Relaxed surfaces of LaPtN (P42/mmc)

Miller indices refer to the conventional cell with roughly a = 3.9 Å, c = 7.1 Å. A slab's termination, or an adsorbate's site, needn't be the most stable one. Unless it was free, the lattice is the bulk crystal's, which may come from another functional.

A (102) slab (20 La, 20 N and 20 Pt atoms), relaxed in r2SCAN with the first 14 atoms held:
60
Lattice="7.8844 0 0 0 10.6142 0 0 0 28.8364" pbc="T T F"
N 1.971 4.758 13.099
N 5.913 4.758 13.099
La 0 0.64 14.418
La 3.942 0.64 14.418
Pt 1.971 3.293 14.418
Pt 5.913 3.293 14.418
La 0 5.947 14.418
La 3.942 5.947 14.418
N 0 8.601 14.418
Pt 1.971 8.601 14.418
N 3.942 8.601 14.418
Pt 5.913 8.601 14.418
N 1.971 1.829 15.738
N 5.913 1.829 15.738
N 1.971 0.273 8.378
La 3.943 1.102 9.048
La 7.884 1.102 9.048
La 3.956 6.321 9.105
La 7.87 6.321 9.105
N 0 3.791 9.332
Pt 1.971 3.769 9.318
N 3.942 3.791 9.332
Pt 5.913 3.757 9.294
Pt 1.971 9.153 9.277
Pt 5.913 9.459 9.317
N 1.971 7.268 10.05
N 5.913 7.385 10.065
N 0.006 0.911 11.624
N 3.937 0.911 11.624
La 0 8.849 11.614
La 3.942 8.849 11.614
Pt 1.971 6.208 11.743
Pt 5.913 6.165 11.68
La 0.003 3.459 11.86
La 3.939 3.459 11.86
Pt 1.971 0.746 11.995
Pt 5.913 0.736 11.957
Pt 5.913 5.841 16.842
Pt 1.971 5.851 16.879
La 3.945 3.128 16.976
La 7.881 3.128 16.976
Pt 5.913 0.379 17.094
Pt 1.971 0.422 17.156
N 3.948 5.676 17.213
N 7.879 5.676 17.213
La 0 8.352 17.223
La 3.942 8.352 17.223
N 1.971 9.816 18.771
N 5.913 9.933 18.786
N 0 2.795 19.505
Pt 1.971 2.829 19.543
N 3.942 2.795 19.505
Pt 5.913 2.817 19.519
Pt 1.971 7.742 19.519
Pt 5.913 8.048 19.56
La 0.014 0.266 19.732
La 3.928 0.266 19.732
La 0.001 5.485 19.789
La 3.941 5.485 19.789
N 5.913 6.314 20.459

A (102) slab (10 La, 10 N and 10 Pt atoms), relaxed in r2SCAN with the first 12 atoms held:
30
Lattice="3.9422 0 0 0 10.6142 0 0 0 27.5168" pbc="T T F"
N 0 0.915 11.779
Pt 1.971 0.915 11.779
La 0 3.568 11.779
Pt 1.971 6.222 11.779
La 0 8.875 11.779
N 1.971 4.758 13.099
La 0 0.64 14.418
Pt 1.971 3.293 14.418
La 0 5.947 14.418
N 0 8.601 14.418
Pt 1.971 8.601 14.418
N 1.971 1.829 15.738
N 1.971 0.221 8.272
La 0 1.234 8.91
La 0 6.506 9.082
Pt 1.971 3.969 9.247
N 0 3.964 9.306
Pt 1.971 9.231 9.311
N 1.971 7.4 10.188
La 0 3.182 16.92
Pt 1.971 6.094 16.942
N 0 5.667 17.044
Pt 1.971 0.476 17.193
La 0 8.51 17.166
N 1.971 9.908 18.863
N 0 2.877 19.417
Pt 1.971 7.792 19.435
Pt 1.971 3.121 19.482
La 0 5.597 19.573
La 0 0.433 19.691

A (001) slab (8 La, 8 N and 8 Pt atoms), relaxed in r2SCAN with the first 10 atoms held:
24
Lattice="5.5751 0 0 0 5.5751 0 0 0 29.8524" pbc="T T F"
Pt 2.788 0 13.15
N 1.394 1.394 13.15
Pt 0 2.788 13.15
N 4.181 4.181 13.15
La 0 0 14.926
La 2.788 2.788 14.926
Pt 2.788 0 16.703
N 4.181 1.394 16.703
Pt 0 2.788 16.703
N 1.394 4.181 16.703
La 0 0 8.025
N 4.476 1.099 9.605
N 1.099 4.476 9.605
Pt 2.788 0 9.691
Pt 0 2.788 9.691
La 2.788 2.788 11.005
La 0 0 11.5
La 2.788 2.788 18.352
La 0 0 18.847
Pt 2.788 0 20.161
N 1.688 1.688 20.247
Pt 0 2.788 20.161
N 3.887 3.887 20.247
La 2.788 2.788 21.827

A (101) slab (20 La, 20 N and 20 Pt atoms), relaxed in r2SCAN with the first 34 atoms held:
60
Lattice="7.8844 0 0 0 8.1264 0 0 0 32.8763" pbc="T T F"
La 0 2.748 12.129
La 3.942 2.748 12.129
N 0 0.238 12.991
Pt 1.971 0.238 12.991
N 3.942 0.238 12.991
Pt 5.913 0.238 12.991
N 1.971 4.302 12.991
N 5.913 4.302 12.991
La 0 5.855 13.853
La 3.942 5.855 13.853
Pt 1.971 3.345 14.715
Pt 5.913 3.345 14.715
La 0 0.836 15.576
La 3.942 0.836 15.576
N 1.971 2.389 16.438
N 5.913 2.389 16.438
N 0 6.452 16.438
Pt 1.971 6.452 16.438
N 3.942 6.452 16.438
Pt 5.913 6.452 16.438
La 0 3.943 17.3
La 3.942 3.943 17.3
Pt 1.971 1.433 18.162
Pt 5.913 1.433 18.162
La 0 7.05 19.024
La 3.942 7.05 19.024
N 1.971 0.477 19.885
N 5.913 0.477 19.885
N 0 4.54 19.885
Pt 1.971 4.54 19.885
N 3.942 4.54 19.885
Pt 5.913 4.54 19.885
La 0 2.03 20.747
La 3.942 2.03 20.747
Pt 1.971 7.414 8.69
La 4.052 4.414 8.785
La 7.775 4.414 8.785
N 1.971 5.408 8.977
N 5.913 6.082 9.306
Pt 1.971 1.879 9.568
Pt 5.913 1.953 9.691
N 0.008 2.148 9.782
N 3.934 2.148 9.782
La 4.14 7.691 10.359
La 7.686 7.691 10.359
Pt 1.971 4.971 11.033
Pt 5.913 5.154 11.179
Pt 1.971 7.751 21.697
Pt 5.913 7.934 21.844
La 0.198 5.214 22.517
La 3.744 5.214 22.517
N 3.95 2.631 23.094
N 7.876 2.631 23.094
Pt 1.971 2.825 23.185
Pt 5.913 2.9 23.309
N 1.971 6.823 23.57
N 5.913 7.497 23.899
La 0.109 0.365 24.091
La 3.833 0.365 24.091
Pt 5.913 5.491 24.187

A (103) slab (24 La, 24 N and 24 Pt atoms), relaxed in r2SCAN with the first 26 atoms held:
72
Lattice="7.8844 0 0 0 13.7973 0 0 0 27.8224" pbc="T T F"
La 0 7.954 11.881
La 3.942 7.954 11.881
N 1.971 3.66 12.388
N 5.913 3.66 12.388
N 0 10.559 12.388
Pt 1.971 10.559 12.388
N 3.942 10.559 12.388
Pt 5.913 10.559 12.388
La 0 13.163 12.896
La 3.942 13.163 12.896
Pt 1.971 1.97 13.404
Pt 5.913 1.97 13.404
La 0 4.575 13.911
La 3.942 4.575 13.911
N 1.971 0.281 14.419
N 5.913 0.281 14.419
N 0 7.18 14.419
Pt 1.971 7.18 14.419
N 3.942 7.18 14.419
Pt 5.913 7.18 14.419
La 0 9.784 14.926
La 3.942 9.784 14.926
Pt 1.971 12.389 15.434
Pt 5.913 12.389 15.434
La 0 1.196 15.942
La 3.942 1.196 15.942
La 0 1.315 7.742
N 3.942 3.997 8.436
Pt 2.024 3.65 8.5
Pt 5.861 3.65 8.5
N 0 3.352 8.564
La 0 6.013 8.806
N 1.955 10.535 8.779
N 5.929 10.535 8.779
La 3.942 6.266 8.945
Pt 2.008 8.76 9.49
Pt 5.876 8.76 9.49
La 0 11.382 9.658
La 3.942 11.393 9.67
N 0 0.37 9.755
N 1.681 6.888 10.201
N 6.204 6.888 10.201
Pt 1.933 0.21 10.373
Pt 5.952 0.21 10.373
N 3.942 0.002 10.682
La 3.942 2.577 10.718
La 0 2.69 10.94
Pt 2.127 5.372 11.403
Pt 5.758 5.372 11.403
Pt 1.939 3.747 16.355
Pt 5.945 3.747 16.355
N 0 4.303 16.475
N 1.624 10.737 16.536
N 6.26 10.737 16.536
N 3.942 3.447 16.695
La 3.942 6.177 16.887
La 0 6.571 17.389
Pt 2.252 9.094 17.559
Pt 5.633 9.094 17.559
La 3.942 11.799 17.777
La 0 11.632 17.979
Pt 1.932 0.376 18.376
N 3.942 0.352 18.378
Pt 5.952 0.376 18.376
N 0 0.728 18.352
N 2.361 7.242 18.374
N 5.524 7.242 18.374
La 0 3.188 18.933
La 3.942 2.898 19.035
Pt 2.064 5.057 19.272
Pt 5.82 5.057 19.272
La 3.942 7.579 19.928
